Relaxed structures from a DFT study of these cases:
- Hf vacancy in Al3Hf (I4/mmm)
- Al vacancy in Al3Hf (I4/mmm)
- interstitial Hf in Al3Hf (I4/mmm)
- interstitial Al in Al3Hf (I4/mmm)
- Al on Hf's site in Al3Hf (I4/mmm)
- Hf on Al's site in Al3Hf (I4/mmm)

They can include metastable forms and reference structures, such as a clean host or a free molecule. Learned potentials proposed many of the starting structures, and made any amorphous part.

A periodic cell (Al192Hf65), relaxed in r2SCAN:
257
Lattice="0 0 17.7043 0 15.692 8.8522 -15.692 0 8.8522" pbc="T T T"
Hf -2.272 0 2.107
Al -0.027 2.148 2.086
Hf -1.885 1.893 4.444
Al -3.923 3.92 4.443
Al 0.001 7.842 4.422
Al -3.945 0 4.557
Al -9.799 0 6.629
Al -7.85 1.97 6.64
Al -5.901 3.939 6.635
Al -1.999 3.953 6.642
Al -3.938 5.899 6.634
Al -1.963 7.84 6.632
Al -5.91 0 6.657
Al -3.965 1.996 6.654
Al -2.188 0 6.789
Hf -11.739 0 8.823
Al -9.801 1.974 8.84
Hf -7.847 3.931 8.849
Hf -3.931 7.848 8.847
Hf 0.001 7.843 8.846
Al -1.966 9.793 8.823
Hf -0.001 11.74 8.818
Hf -15.687 0 8.885
Hf -7.853 0 8.853
Hf -3.953 0 8.89
Al -5.899 1.969 8.87
Al -1.974 1.975 8.917
Hf -3.938 3.933 8.854
Hf 0 3.949 8.877
Al -5.89 5.89 8.858
Al -1.972 5.893 8.859
Al -0.027 13.544 10.939
Al -13.472 0 10.956
Al -1.996 11.742 11.037
Al -4.042 13.58 11.046
Al -9.803 0 11.066
Al -5.898 0 11.071
Al -1.96 0 11.063
Al -11.729 2.007 11.058
Al -7.85 1.968 11.062
Al -3.932 1.971 11.071
Al -13.702 3.94 11.055
Al -9.798 3.937 11.062
Al -5.893 3.931 11.065
Al -1.969 3.935 11.069
Al -11.764 5.891 11.063
Al -7.848 5.891 11.065
Al -3.93 5.893 11.063
Al 0.001 5.896 11.069
Al -9.812 7.839 11.065
Al -5.893 7.843 11.063
Al -1.965 7.85 11.058
Al -7.865 9.785 11.065
Al -3.938 9.795 11.066
Al -5.927 11.724 11.061
Al -15.638 0 12.146
Al -15.679 3.939 13.242
Al -11.732 0 13.281
Al -7.845 0 13.266
Al -3.925 0 13.261
Al -0.005 0 13.272
Hf -13.781 1.89 13.29
Hf -9.795 1.97 13.277
Hf -5.887 1.967 13.276
Hf -1.963 1.967 13.262
Al -11.783 3.906 13.277
Al -7.846 3.93 13.274
Al -3.924 3.932 13.268
Al -0.001 3.929 13.269
Hf -13.724 5.889 13.272
Hf -9.816 5.881 13.275
Hf -5.889 5.889 13.273
Hf -1.963 5.894 13.269
Al -11.769 7.846 13.274
Al -7.853 7.843 13.276
Al -3.928 7.848 13.272
Al 0.001 7.85 13.274
Hf -13.73 9.805 13.275
Hf -9.811 9.804 13.275
Hf -5.891 9.801 13.275
Hf -1.966 9.807 13.269
Al -7.853 11.759 13.279
Al -3.923 11.772 13.295
Hf -9.801 13.728 13.276
Hf -5.905 13.719 13.284
Hf -1.885 13.799 13.297
Al -15.678 0 14.537
Al -1.962 0 15.447
Al -9.8 0 15.493
Al -5.907 0 15.462
Al -11.729 2.008 15.504
Al -7.855 1.972 15.488
Al -3.926 1.989 15.463
Al -0.009 1.968 15.483
Al -9.797 3.941 15.487
Al -5.898 3.94 15.481
Al -1.964 3.947 15.465
Al -13.68 3.962 15.499
Al -15.69 5.882 15.485
Al -11.758 5.9 15.488
Al -7.852 5.897 15.482
Al -3.93 5.897 15.475
Al -13.728 7.842 15.486
Al -5.895 7.848 15.483
Al -9.808 7.851 15.485
Al -1.963 7.852 15.484
Al -15.689 9.795 15.476
Al -11.768 9.803 15.484
Al -7.853 9.8 15.486
Al -3.938 9.793 15.486
Al -1.999 11.739 15.494
Al -13.725 11.762 15.48
Al -9.807 11.763 15.487
Al -5.901 11.753 15.487
Al -11.763 13.723 15.481
Al -7.85 13.722 15.492
Al -3.965 13.696 15.506
Al -13.467 0 15.616
Al -15.671 2.215 15.609
Hf -4.011 0 17.614
Al -1.987 1.97 17.592
Hf -15.682 0 17.652
Hf -11.739 0 17.736
Hf -7.829 0 17.706
Al -9.795 1.969 17.716
Al -5.919 2.008 17.67
Hf -11.753 3.939 17.712
Hf -7.864 3.947 17.7
Hf -3.943 3.96 17.677
Hf -0.001 3.952 17.67
Al -13.722 5.893 17.714
Al -9.811 5.899 17.706
Al -5.9 5.899 17.688
Al -1.966 5.899 17.675
Hf -3.931 7.844 17.699
Hf 0.001 7.849 17.698
Hf -11.768 7.85 17.701
Hf -7.852 7.85 17.7
Al -13.726 9.8 17.688
Al -9.808 9.805 17.695
Al -5.89 9.802 17.711
Al -1.972 9.799 17.711
Hf 0 11.743 17.729
Hf -11.761 11.756 17.696
Hf -7.847 11.761 17.701
Hf -3.938 11.759 17.706
Al -13.714 13.712 17.662
Al -9.801 13.718 17.692
Al -5.899 13.723 17.722
Al -13.709 1.979 17.769
Al -1.974 13.717 17.769
Al -13.727 0 19.919
Al -9.791 0 19.922
Al -5.823 0 19.92
Al -15.69 1.962 19.917
Al -11.758 1.968 19.927
Al -7.839 1.966 19.91
Al -4.042 2.112 19.898
Al -13.722 3.931 19.925
Al -9.804 3.929 19.92
Al -5.927 3.968 19.913
Al -1.996 3.95 19.889
Al -11.766 5.891 19.918
Al -7.865 5.907 19.917
Al -3.938 5.897 19.918
Al -13.728 7.848 19.915
Al -5.893 7.849 19.915
Al -1.965 7.842 19.91
Al -9.812 7.853 19.917
Al -15.689 9.798 19.908
Al -11.764 9.801 19.915
Al -7.848 9.801 19.917
Al -3.93 9.799 19.916
Al 0.001 9.796 19.921
Al -13.702 11.752 19.907
Al -9.798 11.755 19.915
Al -5.893 11.761 19.917
Al -1.969 11.757 19.921
Al -11.729 13.685 19.911
Al -7.85 13.724 19.915
Al -3.932 13.721 19.923
Al -11.765 0 22.13
Al -7.847 0 22.129
Hf -13.734 1.959 22.13
Hf -9.801 1.964 22.128
Hf -5.905 1.973 22.136
Al -11.769 3.922 22.128
Al -7.853 3.933 22.131
Hf -13.73 5.887 22.128
Hf -9.811 5.888 22.127
Hf -5.891 5.891 22.127
Hf -1.966 5.885 22.121
Al -11.769 7.846 22.126
Al -7.853 7.849 22.128
Al -3.928 7.844 22.124
Hf -13.724 9.803 22.124
Hf -9.816 9.811 22.127
Hf -5.889 9.803 22.125
Hf -1.963 9.798 22.121
Al -15.679 11.753 22.094
Al -11.783 11.786 22.129
Al -7.846 11.762 22.126
Al -3.924 11.76 22.12
Al -0.001 11.763 22.121
Hf -9.795 13.722 22.13
Hf -5.887 13.725 22.128
Hf -1.963 13.725 22.114
Hf -13.781 13.802 22.142
Al -13.73 0 24.344
Al -11.763 1.969 24.333
Al -13.725 3.93 24.332
Al -9.807 3.929 24.339
Al -15.689 5.897 24.328
Al -11.768 5.889 24.336
Al -7.853 5.892 24.338
Al -13.728 7.85 24.338
Al -9.808 7.841 24.337
Al -5.895 7.844 24.335
Al -15.69 9.81 24.337
Al -11.758 9.792 24.341
Al -7.852 9.795 24.334
Al -3.93 9.795 24.328
Al -1.964 11.745 24.317
Al -9.797 11.751 24.339
Al -5.898 11.752 24.333
Al -7.855 13.72 24.34
Al -3.926 13.703 24.315
Al -0.009 13.724 24.335
Al -13.68 11.73 24.351
Al -11.729 13.684 24.356
Al -15.671 13.477 24.461
Al -1.987 13.722 26.445
Al -13.714 1.98 26.514
Hf -11.761 3.936 26.548
Al -13.726 5.892 26.54
Al -9.808 5.887 26.547
Al -5.9 9.793 26.54
Hf -3.943 11.732 26.529
Al -5.919 13.684 26.522
Hf -11.768 7.842 26.553
Hf -7.852 7.842 26.553
Al -13.722 9.799 26.566
Al -9.811 9.793 26.559
Hf -7.864 11.745 26.552
Hf -11.753 11.753 26.565
Al -13.709 13.713 26.621
Al -9.795 13.723 26.568
Al -15.689 5.894 28.761
Al -13.728 7.844 28.767
Al -11.766 9.801 28.77
Al -13.722 11.761 28.778
Al -9.804 11.763 28.773
Al -15.69 13.73 28.769
Al -11.758 13.724 28.779
Al -7.839 13.726 28.762
Al -11.769 11.77 30.98
Hf -13.734 13.733 30.983

A periodic cell (Al192Hf65), relaxed in r2SCAN:
257
Lattice="0 0 17.7043 0 15.692 8.8522 -15.692 0 8.8522" pbc="T T T"
Al -0.003 1.953 2.222
Hf -5.781 1.874 4.426
Hf -1.959 1.955 4.426
Al -3.908 3.923 4.426
Al -7.808 1.899 6.625
Al -3.892 1.944 6.648
Al -0.003 1.953 6.63
Al -5.826 3.923 6.62
Al -1.954 3.923 6.634
Al -3.892 5.902 6.648
Al -0.003 5.893 6.63
Al -1.952 7.864 6.638
Al -1.965 1.953 8.843
Hf -7.815 3.923 8.842
Hf -3.92 3.923 8.844
Hf -0.022 3.923 8.824
Al -1.965 5.893 8.843
Hf -0.01 7.861 8.843
Al -13.744 1.947 8.915
Al -9.792 1.947 8.907
Al -5.868 1.951 8.855
Al -9.792 5.899 8.907
Al -5.868 5.895 8.855
Hf -7.831 7.851 8.85
Hf -3.915 7.859 8.855
Al -5.88 9.812 8.86
Al -1.962 9.816 8.851
Hf -3.921 11.769 8.852
Hf -0.002 11.769 8.852
Al -1.962 13.722 8.853
Hf -0.01 15.677 8.861
Al -0.034 1.916 11.056
Al -11.765 1.963 11.066
Al -7.834 1.959 11.065
Al -3.92 1.959 11.062
Al -13.728 3.923 11.068
Al -9.802 3.923 11.059
Al -5.875 3.923 11.063
Al -1.962 3.923 11.063
Al -11.765 5.883 11.066
Al -7.834 5.887 11.065
Al -3.92 5.887 11.062
Al -0.034 5.93 11.056
Al -5.878 7.85 11.066
Al -9.797 7.851 11.072
Al -1.972 7.859 11.066
Al -7.839 9.811 11.067
Al -3.924 9.814 11.068
Al -0.011 9.821 11.064
Al -5.878 11.767 11.067
Al -1.962 11.768 11.066
Al -3.91 13.715 11.066
Al -1.952 15.674 11.066
Al -11.764 -0.001 13.278
Al -7.842 0 13.278
Hf -13.726 1.963 13.278
Hf -9.803 1.965 13.278
Hf -5.88 1.961 13.278
Hf -1.97 1.954 13.278
Al -15.69 3.923 13.278
Al -11.765 3.923 13.278
Al -7.84 3.923 13.278
Al -3.922 3.923 13.278
Al -0.029 3.923 13.278
Hf -13.726 5.883 13.278
Hf -9.803 5.881 13.278
Hf -5.88 5.885 13.278
Hf -1.97 5.892 13.278
Al -11.764 7.847 13.278
Al -7.842 7.846 13.278
Al -3.925 7.85 13.278
Al -15.686 7.851 13.278
Hf -13.727 9.812 13.278
Hf -9.802 9.81 13.278
Hf -5.883 9.81 13.278
Hf -1.956 9.804 13.278
Al -11.766 11.768 13.278
Al -7.841 11.768 13.278
Al -3.92 11.767 13.278
Al 0.001 11.769 13.278
Hf -9.801 13.727 13.278
Hf -5.888 13.738 13.278
Hf -1.946 13.713 13.278
Al -3.88 15.648 13.278
Al -0.034 1.916 15.501
Al -11.765 1.963 15.491
Al -7.834 1.959 15.491
Al -3.92 1.959 15.494
Al -13.728 3.923 15.489
Al -9.802 3.923 15.498
Al -5.875 3.923 15.493
Al -1.962 3.923 15.494
Al -11.765 5.883 15.491
Al -7.834 5.887 15.491
Al -3.92 5.887 15.494
Al -0.034 5.93 15.501
Al -5.878 7.85 15.49
Al -13.733 7.854 15.481
Al -9.797 7.851 15.484
Al -1.972 7.859 15.491
Al -15.69 9.816 15.49
Al -11.765 9.816 15.484
Al -7.839 9.811 15.49
Al -3.924 9.814 15.488
Al -0.011 9.821 15.492
Al -13.73 11.769 15.493
Al -9.802 11.768 15.492
Al -5.878 11.767 15.489
Al -1.962 11.768 15.491
Al -11.773 13.722 15.494
Al -7.834 13.713 15.494
Al -3.91 13.715 15.491
Al -9.775 15.65 15.503
Al -5.86 15.66 15.498
Al -1.952 15.674 15.49
Al -13.744 1.947 17.642
Al -9.792 1.947 17.65
Al -13.744 5.899 17.642
Al -9.792 5.899 17.65
Al -5.868 1.951 17.702
Al -1.965 1.953 17.714
Hf -7.815 3.923 17.714
Hf -3.92 3.923 17.712
Hf -0.022 3.923 17.733
Al -5.868 5.895 17.702
Al -1.965 5.893 17.714
Hf -11.77 7.871 17.675
Hf -7.831 7.851 17.706
Hf -3.915 7.859 17.702
Hf -0.01 7.861 17.713
Al -13.736 9.817 17.688
Al -9.796 9.813 17.693
Al -5.88 9.812 17.697
Al -1.962 9.816 17.705
Hf -11.765 11.769 17.704
Hf -7.838 11.769 17.704
Hf -3.921 11.769 17.704
Hf -0.002 11.769 17.704
Al -13.736 13.721 17.72
Al -9.796 13.725 17.716
Al -5.88 13.726 17.712
Al -1.962 13.722 17.703
Hf -11.77 15.667 17.733
Hf -7.831 15.687 17.703
Hf -3.915 15.679 17.707
Hf -0.01 15.677 17.696
Hf -11.767 3.923 17.768
Al -11.786 1.721 19.799
Al -13.983 3.923 19.8
Al -9.605 3.923 19.816
Al -11.786 6.125 19.799
Al -7.808 1.899 19.932
Al -3.892 1.944 19.909
Al -5.826 3.923 19.936
Al -1.954 3.923 19.922
Al -7.808 5.947 19.932
Al -3.892 5.902 19.909
Al -0.003 5.893 19.926
Al -13.779 7.887 19.906
Al -9.775 7.888 19.906
Al -5.86 7.878 19.91
Al -1.952 7.864 19.918
Al -11.773 9.816 19.914
Al -7.834 9.825 19.914
Al -3.91 9.823 19.918
Al -13.73 11.769 19.916
Al -9.802 11.77 19.917
Al -5.878 11.771 19.919
Al -1.962 11.77 19.918
Al -15.69 13.722 19.919
Al -11.765 13.722 19.925
Al -7.839 13.727 19.919
Al -3.924 13.724 19.921
Al -0.011 13.717 19.916
Al -13.733 15.684 19.928
Al -9.797 15.687 19.924
Al -5.878 15.688 19.918
Al -1.972 15.679 19.918
Al -11.8 3.923 20.927
Al -15.676 0.015 22.13
Al -7.866 0.027 22.13
Hf -13.668 2.03 22.13
Hf -9.966 1.971 22.13
Hf -7.81 3.923 22.13
Hf -13.668 5.816 22.13
Hf -9.966 5.875 22.13
Hf -1.959 5.891 22.13
Hf -5.781 5.972 22.13
Al -15.676 7.831 22.13
Al -7.866 7.819 22.13
Al -11.802 7.895 22.13
Al -3.88 7.89 22.13
Hf -13.744 9.826 22.13
Hf -9.801 9.811 22.13
Hf -5.888 9.8 22.13
Hf -1.946 9.825 22.13
Al -11.766 11.77 22.13
Al -7.841 11.77 22.13
Al -3.92 11.771 22.13
Al 0.001 11.77 22.13
Hf -13.727 13.726 22.13
Hf -9.802 13.728 22.13
Hf -5.883 13.728 22.13
Hf -1.956 13.734 22.13
Al -15.686 15.687 22.13
Al -3.925 15.688 22.13
Al -11.8 3.923 23.334
Al -7.808 5.947 24.329
Al -11.773 9.816 24.347
Al -7.834 9.825 24.346
Al -3.91 9.823 24.343
Al -13.73 11.769 24.345
Al -9.802 11.77 24.344
Al -5.878 11.771 24.341
Al -1.962 11.77 24.343
Al -15.69 13.722 24.342
Al -11.765 13.722 24.336
Al -7.839 13.727 24.342
Al -3.924 13.724 24.34
Al -0.011 13.717 24.345
Al -13.733 15.684 24.333
Al -9.797 15.687 24.337
Al -5.878 15.688 24.343
Al -1.972 15.679 24.343
Al -9.605 3.923 24.445
Al -13.779 7.887 24.355
Al -9.775 7.888 24.355
Al -5.86 7.878 24.351
Al -11.786 1.721 24.461
Al -13.983 3.923 24.461
Al -11.786 6.125 24.461
Hf -11.767 3.923 26.493
Al -13.736 13.721 26.54
Al -9.796 13.725 26.545
Al -5.88 13.726 26.549
Hf -11.77 15.667 26.527
Al -13.744 5.899 26.619
Hf -11.77 7.871 26.586
Al -13.736 9.817 26.573
Al -9.796 9.813 26.568
Hf -11.765 11.769 26.556
Hf -7.838 11.769 26.556
Hf -7.831 15.687 26.558
Hf -3.915 15.679 26.554
Al -13.733 7.854 28.78
Al -15.69 9.816 28.771
Al -11.765 9.816 28.777
Al -13.73 11.769 28.768
Al -9.802 11.768 28.769
Al -11.773 13.722 28.766
Al -7.834 13.713 28.767
Al -9.775 15.65 28.758
Al -13.779 15.651 28.758
Al -5.86 15.66 28.762
Hf -13.744 13.712 30.983
Al -11.802 15.643 30.983
Al -13.779 15.651 33.207

A periodic cell (Al193Hf64), relaxed in r2SCAN:
257
Lattice="0 0 17.7043 0 15.692 8.8522 -15.692 0 8.8522" pbc="T T T"
Al -1.723 0 2.097
Al -3.921 0 3.221
Hf -5.811 1.889 4.422
Hf -2.031 1.89 4.422
Al -0.017 3.904 4.423
Al -3.921 0 5.624
Al -9.808 0 6.636
Al -7.876 2.003 6.644
Al -5.925 3.954 6.644
Al -1.917 3.955 6.644
Al -3.921 5.887 6.637
Al -1.957 7.845 6.636
Al -6.119 0 6.749
Al -1.722 0 6.749
Al -3.921 2.198 6.749
Hf -11.768 0 8.849
Hf -3.921 0 8.792
Hf -3.922 7.846 8.849
Al -1.952 9.8 8.838
Hf -7.867 0 8.875
Al -9.814 1.969 8.86
Al -5.897 1.976 8.91
Al -1.944 1.977 8.91
Hf -7.857 3.935 8.857
Hf -3.921 3.946 8.875
Al -9.811 5.889 8.856
Al -5.891 5.892 8.86
Al -1.952 5.892 8.86
Al -3.921 13.493 10.949
Al -13.727 0 11.061
Al -9.815 0 11.069
Al -5.882 0 11.064
Al -1.96 0 11.064
Al -15.659 2.004 11.054
Al -11.769 1.964 11.062
Al -7.852 1.968 11.071
Al -3.921 1.961 11.064
Al -13.718 3.935 11.063
Al -9.811 3.928 11.066
Al -5.889 3.931 11.071
Al -1.953 3.931 11.072
Al -11.766 5.89 11.065
Al -7.849 5.889 11.065
Al -3.921 5.893 11.069
Al -9.811 7.845 11.065
Al -5.886 7.847 11.062
Al -1.957 7.847 11.062
Al -7.856 9.796 11.062
Al -3.921 9.805 11.061
Al -5.925 11.737 11.053
Al -1.918 11.737 11.054
Al -15.667 0 13.275
Al -11.768 0 13.275
Al -7.847 0 13.275
Al -3.921 0 13.275
Hf -13.721 1.967 13.275
Hf -9.809 1.963 13.275
Hf -5.882 1.96 13.274
Hf -1.961 1.96 13.275
Al -11.766 3.927 13.275
Al -7.846 3.924 13.275
Al -3.922 3.925 13.275
Hf -13.733 5.881 13.275
Hf -9.807 5.886 13.275
Hf -5.885 5.888 13.275
Hf -1.958 5.888 13.275
Al -15.686 7.847 13.275
Al -11.767 7.846 13.275
Al -7.848 7.845 13.275
Al -3.922 7.846 13.275
Hf -13.727 9.806 13.275
Hf -9.801 9.812 13.275
Hf -5.889 9.8 13.275
Hf -1.954 9.799 13.275
Al -3.921 11.746 13.275
Al -11.768 11.765 13.275
Al -7.825 11.789 13.275
Al -0.017 11.788 13.275
Hf -5.811 13.803 13.275
Hf -2.031 13.802 13.275
Al -13.727 0 15.489
Al -9.815 0 15.481
Al -5.882 0 15.486
Al -1.961 0 15.486
Al -15.658 2.004 15.496
Al -11.769 1.965 15.488
Al -7.852 1.968 15.478
Al -3.922 1.961 15.486
Al -13.718 3.935 15.488
Al -9.811 3.928 15.484
Al -5.89 3.931 15.478
Al -1.954 3.931 15.478
Al -15.679 5.896 15.488
Al -11.766 5.89 15.485
Al -7.849 5.89 15.484
Al -3.922 5.893 15.481
Al -13.723 7.848 15.485
Al -9.811 7.845 15.485
Al -5.886 7.847 15.488
Al -1.957 7.847 15.488
Al -15.686 9.803 15.484
Al -11.768 9.803 15.485
Al -7.856 9.797 15.487
Al -3.921 9.805 15.489
Al -5.925 11.738 15.496
Al -1.917 11.737 15.496
Al -13.724 11.764 15.484
Al -9.817 11.758 15.487
Al -11.766 13.728 15.488
Al -7.876 13.689 15.496
Al -3.921 13.494 15.601
Al -5.898 1.976 17.64
Al -1.945 1.977 17.64
Hf -15.667 0 17.728
Hf -11.768 0 17.701
Hf -7.868 0 17.674
Al -13.721 1.97 17.712
Al -9.814 1.969 17.69
Hf -15.678 3.936 17.709
Hf -11.767 3.929 17.701
Hf -7.857 3.936 17.692
Hf -3.922 3.946 17.674
Al -13.724 5.89 17.709
Al -9.811 5.89 17.693
Al -5.891 5.892 17.69
Al -1.952 5.892 17.69
Hf -15.684 7.846 17.701
Hf -11.767 7.846 17.701
Hf -7.851 7.846 17.701
Hf -3.922 7.846 17.701
Al -13.724 9.803 17.694
Al -9.811 9.803 17.709
Al -5.891 9.8 17.712
Al -1.952 9.8 17.712
Hf -3.921 11.746 17.727
Hf -15.678 11.756 17.693
Hf -11.767 11.763 17.701
Hf -7.857 11.757 17.709
Al -13.721 13.723 17.69
Al -9.814 13.723 17.712
Hf -3.922 0 17.757
Al -5.897 13.716 17.762
Al -1.944 13.715 17.762
Al -6.12 0 19.801
Al -3.921 2.199 19.801
Al -13.72 0 19.921
Al -9.808 0 19.913
Al -15.682 1.968 19.924
Al -11.766 1.965 19.914
Al -7.876 2.004 19.906
Al -13.724 3.928 19.918
Al -9.817 3.935 19.914
Al -5.925 3.955 19.906
Al -1.918 3.955 19.906
Al -15.686 5.89 19.918
Al -11.768 5.89 19.917
Al -7.856 5.896 19.914
Al -3.921 5.887 19.913
Al -13.723 7.845 19.917
Al -9.811 7.847 19.917
Al -5.886 7.845 19.914
Al -1.957 7.845 19.914
Al -15.679 9.796 19.915
Al -11.766 9.802 19.917
Al -7.849 9.803 19.918
Al -3.921 9.799 19.921
Al -13.718 11.757 19.915
Al -9.811 11.764 19.918
Al -5.889 11.761 19.924
Al -1.953 11.761 19.924
Al -15.659 13.688 19.906
Al -11.769 13.728 19.914
Al -7.852 13.724 19.924
Al -3.921 13.731 19.916
Al -15.688 0 22.127
Al -11.767 0 22.127
Al -7.867 0 22.128
Hf -13.726 1.963 22.127
Hf -9.814 1.967 22.127
Al -15.689 3.924 22.127
Al -11.768 3.927 22.127
Al -7.825 3.903 22.127
Al -3.921 3.946 22.127
Hf -13.727 5.886 22.127
Hf -9.801 5.88 22.127
Hf -5.889 5.892 22.127
Hf -1.954 5.893 22.127
Al -15.686 7.845 22.127
Al -11.767 7.846 22.127
Al -7.848 7.847 22.127
Al -3.922 7.846 22.127
Hf -13.733 9.811 22.127
Hf -9.807 9.806 22.127
Hf -5.885 9.804 22.127
Hf -1.958 9.804 22.127
Al -11.766 11.765 22.127
Al -7.846 11.768 22.127
Al -3.922 11.767 22.127
Hf -13.721 13.725 22.127
Hf -9.809 13.729 22.127
Hf -5.882 13.732 22.127
Hf -1.961 13.732 22.127
Al -13.72 0 24.333
Al -15.683 1.968 24.33
Al -11.766 1.964 24.34
Al -13.724 3.928 24.336
Al -9.817 3.934 24.34
Al -15.686 5.889 24.337
Al -11.768 5.889 24.337
Al -7.856 5.895 24.34
Al -13.723 7.844 24.337
Al -9.811 7.847 24.337
Al -5.886 7.845 24.34
Al -15.679 9.796 24.34
Al -11.766 9.802 24.337
Al -7.849 9.802 24.336
Al -3.922 9.799 24.333
Al -13.718 11.757 24.34
Al -9.811 11.764 24.336
Al -5.89 11.761 24.33
Al -1.954 11.761 24.33
Al -15.658 13.688 24.348
Al -11.769 13.727 24.34
Al -7.852 13.724 24.33
Al -3.922 13.731 24.338
Hf -15.668 0 26.526
Al -13.721 1.969 26.542
Hf -15.678 3.936 26.545
Al -13.724 5.889 26.546
Al -9.811 9.802 26.546
Al -5.891 9.8 26.542
Hf -3.922 11.746 26.526
Hf -7.857 11.756 26.544
Al -9.814 13.723 26.542
Al -5.898 13.716 26.493
Al -1.945 13.715 26.492
Hf -11.767 3.929 26.553
Hf -15.684 7.846 26.553
Hf -11.767 7.846 26.553
Hf -7.851 7.846 26.553
Al -13.724 9.802 26.561
Hf -15.678 11.756 26.562
Hf -11.767 11.763 26.553
Al -13.721 13.722 26.565
Al -15.679 5.896 28.767
Al -13.723 7.847 28.769
Al -15.686 9.802 28.77
Al -11.768 9.802 28.769
Al -13.724 11.764 28.77
Al -9.817 11.757 28.767
Al -15.682 13.724 28.776
Al -11.766 13.727 28.766
Al -7.876 13.688 28.758
Al -15.689 11.768 30.979
Hf -13.726 13.729 30.979
Hf -9.814 13.725 30.979
Al -15.683 13.724 33.183
